Relaxed point defects in In7AlSb8 (F-43m)

Each is one defect in a periodic cell, named by the atoms that it adds and removes. Nearby atoms may have rearranged, and its site needn't be the most stable one. Unless it was free, the lattice is the bulk crystal's, which may come from another functional.

In in place of one Sb atom (Al8In57Sb63, charge -2), relaxed in r2SCAN+rVV10:
128
Lattice="-12.9466 0 12.9466 0 12.9466 12.9466 -12.9466 12.9466 0" pbc="T T T"
Sb -1.624 1.62 1.622
Sb -4.86 4.854 1.611
Sb -8.092 8.086 1.618
Sb -11.327 11.328 1.619
Sb -4.855 1.611 4.852
Sb -1.598 4.849 4.859
Sb -8.033 4.907 4.913
Sb -4.903 8.039 4.894
Sb -11.329 8.086 4.854
Sb -8.088 11.336 4.856
Sb -14.497 11.391 4.908
Sb -11.379 14.508 4.93
In -16.163 9.722 6.449
Al -6.475 6.493 6.47
In -9.714 9.721 6.476
Al -12.948 12.963 6.457
In -16.178 16.185 6.474
Sb -4.919 4.908 8.025
Sb -8.052 8.037 8.041
Sb -11.396 11.386 8.032
Sb -14.519 14.508 8.043
Sb -8.094 1.609 8.093
Sb -11.336 4.852 8.088
Sb -14.58 8.084 8.1
Sb -1.628 8.086 8.087
Sb -17.805 11.313 8.088
Sb -4.875 11.335 8.075
Sb -8.16 14.569 8.067
Sb -11.342 17.749 8.079
In -9.708 6.461 9.723
In -12.936 9.698 9.703
In -6.483 9.712 9.708
In -16.187 12.937 9.703
In -9.693 12.92 9.707
In -3.246 12.946 9.703
In -19.416 16.183 9.713
In -12.965 16.19 9.718
In -16.189 19.402 9.708
In -9.726 19.4 9.674
Sb -11.325 1.619 11.323
Sb -8.085 4.848 11.348
Sb -17.793 8.085 11.309
Sb -4.862 8.085 11.323
Sb -14.562 11.318 11.329
Sb -1.62 11.329 11.327
Sb -11.329 14.552 11.316
Sb -8.093 17.795 11.314
Sb -14.496 4.911 11.396
Sb -11.375 8.039 11.383
Sb -20.981 11.391 11.395
Sb -8.03 11.384 11.388
Sb -17.845 14.509 11.373
Sb -4.918 14.527 11.358
Sb -14.502 17.867 11.388
Sb -11.372 20.983 11.366
In -12.948 0.005 12.946
In -9.683 9.704 12.941
In -12.941 12.945 12.948
Al -19.434 12.964 12.943
Al -6.468 12.964 12.936
In -16.169 16.191 12.927
In -9.717 16.182 12.941
Al -12.95 19.448 12.942
Al -12.941 6.47 12.952
In -16.19 9.698 12.953
In -3.245 9.71 12.951
In -22.664 16.175 12.981
In -19.414 19.427 12.98
Sb -11.387 4.933 14.506
Sb -14.511 8.04 14.515
Sb -17.859 11.386 14.493
Sb -4.928 11.38 14.503
Sb -20.962 14.508 14.512
Sb -8.052 14.507 14.511
Sb -11.396 17.857 14.497
Sb -14.526 20.981 14.519
Sb -8.144 8.057 14.578
Sb -11.335 11.308 14.558
Sb -14.574 14.549 14.562
Sb -17.811 17.746 14.553
In -16.17 6.463 16.183
In -19.413 9.721 16.176
In -12.954 9.702 16.209
In -16.183 12.916 16.199
In -9.711 12.926 16.183
In -22.658 12.97 16.18
In -25.858 16.175 16.174
In -12.952 16.181 16.176
In -6.483 16.177 16.178
In -19.541 16.269 16.246
In -16.218 19.4 16.166
In -9.715 19.398 16.178
In -19.425 22.617 16.16
In -12.956 22.653 16.179
In -16.188 25.87 16.174
In -22.573 19.261 16.272
Sb -17.823 14.565 17.732
Sb -11.319 8.059 17.752
Sb -8.093 11.3 17.801
Sb -11.382 14.507 17.844
Sb -14.579 17.793 17.799
Sb -14.503 11.382 17.865
In -20.896 17.906 17.941
Sb -17.826 21.007 17.859
In -22.594 16.273 19.294
In -16.187 9.716 19.412
In -19.424 12.995 19.415
Al -12.956 12.964 19.426
In -16.235 16.169 19.403
In -9.713 16.177 19.412
In -25.866 19.43 19.428
In -12.963 19.42 19.417
Al -19.421 19.458 19.414
In -22.681 22.618 19.415
In -19.425 25.879 19.414
Sb -11.39 11.38 20.966
Sb -14.535 14.524 20.976
Sb -17.863 17.874 20.974
Sb -20.982 21.004 21.008
In -12.944 9.71 22.648
In -19.437 16.172 22.603
In -12.965 16.176 22.657
In -16.181 19.361 22.658
In -19.449 22.664 22.671
In -22.666 25.868 22.655
In -16.183 16.18 25.876
In -19.42 19.423 25.874
In -22.657 22.655 25.883

Al in place of one Sb atom (Al9In56Sb63, charge -2), relaxed in r2SCAN+rVV10:
128
Lattice="-12.9466 0 12.9466 0 12.9466 12.9466 -12.9466 12.9466 0" pbc="T T T"
Sb -1.615 1.624 1.627
Sb -4.855 4.856 1.607
Sb -8.091 8.092 1.612
Sb -11.324 11.334 1.623
Sb -4.85 1.609 4.854
Sb -1.587 4.849 4.856
Sb -8.037 4.907 4.909
Sb -4.901 8.041 4.896
Sb -11.332 8.093 4.854
Sb -8.088 11.35 4.853
Sb -14.501 11.388 4.914
Sb -11.355 14.532 4.946
Al -6.475 6.49 6.47
In -9.71 9.729 6.473
Al -12.94 12.97 6.454
In -16.17 16.187 6.473
Sb -4.914 4.909 8.029
Sb -8.049 8.043 8.042
Sb -11.394 11.391 8.03
Sb -14.514 14.508 8.041
Sb -8.164 14.586 8.05
Sb -8.091 1.608 8.096
Sb -11.337 4.856 8.092
Sb -14.581 8.086 8.095
Sb -1.623 8.083 8.086
Sb -17.803 11.309 8.086
Sb -4.876 11.34 8.074
Sb -11.321 17.745 8.061
In -9.705 6.467 9.727
In -12.935 9.701 9.699
In -6.478 9.717 9.713
In -16.187 12.941 9.7
In -9.69 12.933 9.696
In -3.246 12.948 9.703
In -19.414 16.186 9.72
In -12.952 16.194 9.704
In -16.183 19.406 9.714
Sb -11.319 1.624 11.333
Sb -17.796 8.086 11.307
Sb -4.865 8.082 11.329
Sb -14.562 11.319 11.324
Sb -1.621 11.327 11.327
Sb -11.33 14.553 11.311
Sb -8.093 17.795 11.295
Sb -8.086 4.85 11.355
Sb -14.5 4.914 11.393
Sb -11.378 8.04 11.385
Sb -20.976 11.386 11.39
Sb -8.036 11.383 11.388
Sb -17.846 14.506 11.377
Sb -4.919 14.526 11.358
Sb -14.502 17.858 11.388
Sb -11.373 20.98 11.365
In -12.947 0.005 12.948
In -16.188 9.7 12.949
In -9.683 9.693 12.95
In -12.942 12.944 12.944
Al -19.436 12.969 12.95
Al -6.47 12.961 12.936
In -16.185 16.194 12.938
In -9.713 16.184 12.928
Al -12.951 19.444 12.94
Al -12.933 6.467 12.958
In -3.247 9.707 12.952
In -22.66 16.18 13
In -19.414 19.425 12.992
Sb -11.36 4.953 14.53
Sb -14.508 8.04 14.512
Sb -17.858 11.388 14.493
Sb -4.928 11.379 14.505
Sb -20.946 14.53 14.535
Sb -8.052 14.507 14.507
Sb -11.395 17.853 14.493
Sb -14.529 20.979 14.518
Sb -8.146 8.044 14.593
Sb -11.334 11.308 14.556
Sb -14.576 14.552 14.557
Sb -17.829 17.741 14.573
In -16.164 6.464 16.185
In -19.415 9.727 16.179
In -12.943 9.693 16.205
In -16.191 12.93 16.195
In -9.708 12.921 16.183
In -22.657 12.992 16.181
In -25.836 16.179 16.176
In -12.959 16.183 16.175
In -6.476 16.175 16.175
In -16.229 19.405 16.163
In -9.718 19.408 16.173
In -19.421 22.607 16.158
In -12.962 22.659 16.176
In -16.181 25.868 16.174
In -19.579 16.317 16.302
In -22.518 19.232 16.327
Sb -11.304 8.046 17.748
Sb -17.835 14.581 17.728
Sb -8.091 11.29 17.799
Sb -11.383 14.507 17.84
Sb -14.59 17.796 17.795
Sb -14.504 11.381 17.857
Al -20.923 17.88 17.908
Sb -17.85 20.983 17.861
In -22.537 16.327 19.253
In -16.183 9.718 19.416
In -19.424 13.006 19.415
Al -12.956 12.961 19.423
In -16.239 16.168 19.404
In -9.715 16.175 19.416
In -25.854 19.428 19.427
Al -19.481 19.391 19.353
In -12.968 19.418 19.413
In -22.679 22.609 19.416
In -16.181 22.651 19.388
In -19.425 25.873 19.412
Sb -11.387 11.378 20.965
Sb -14.534 14.524 20.975
Sb -17.873 17.879 20.956
Sb -20.977 20.98 20.985
In -12.942 9.707 22.647
In -19.429 16.169 22.59
In -22.677 19.406 22.609
In -16.189 19.369 22.647
In -12.963 16.176 22.661
In -19.449 22.65 22.653
In -22.665 25.868 22.66
In -16.179 16.175 25.875
In -19.426 19.417 25.867
In -22.662 22.66 25.879
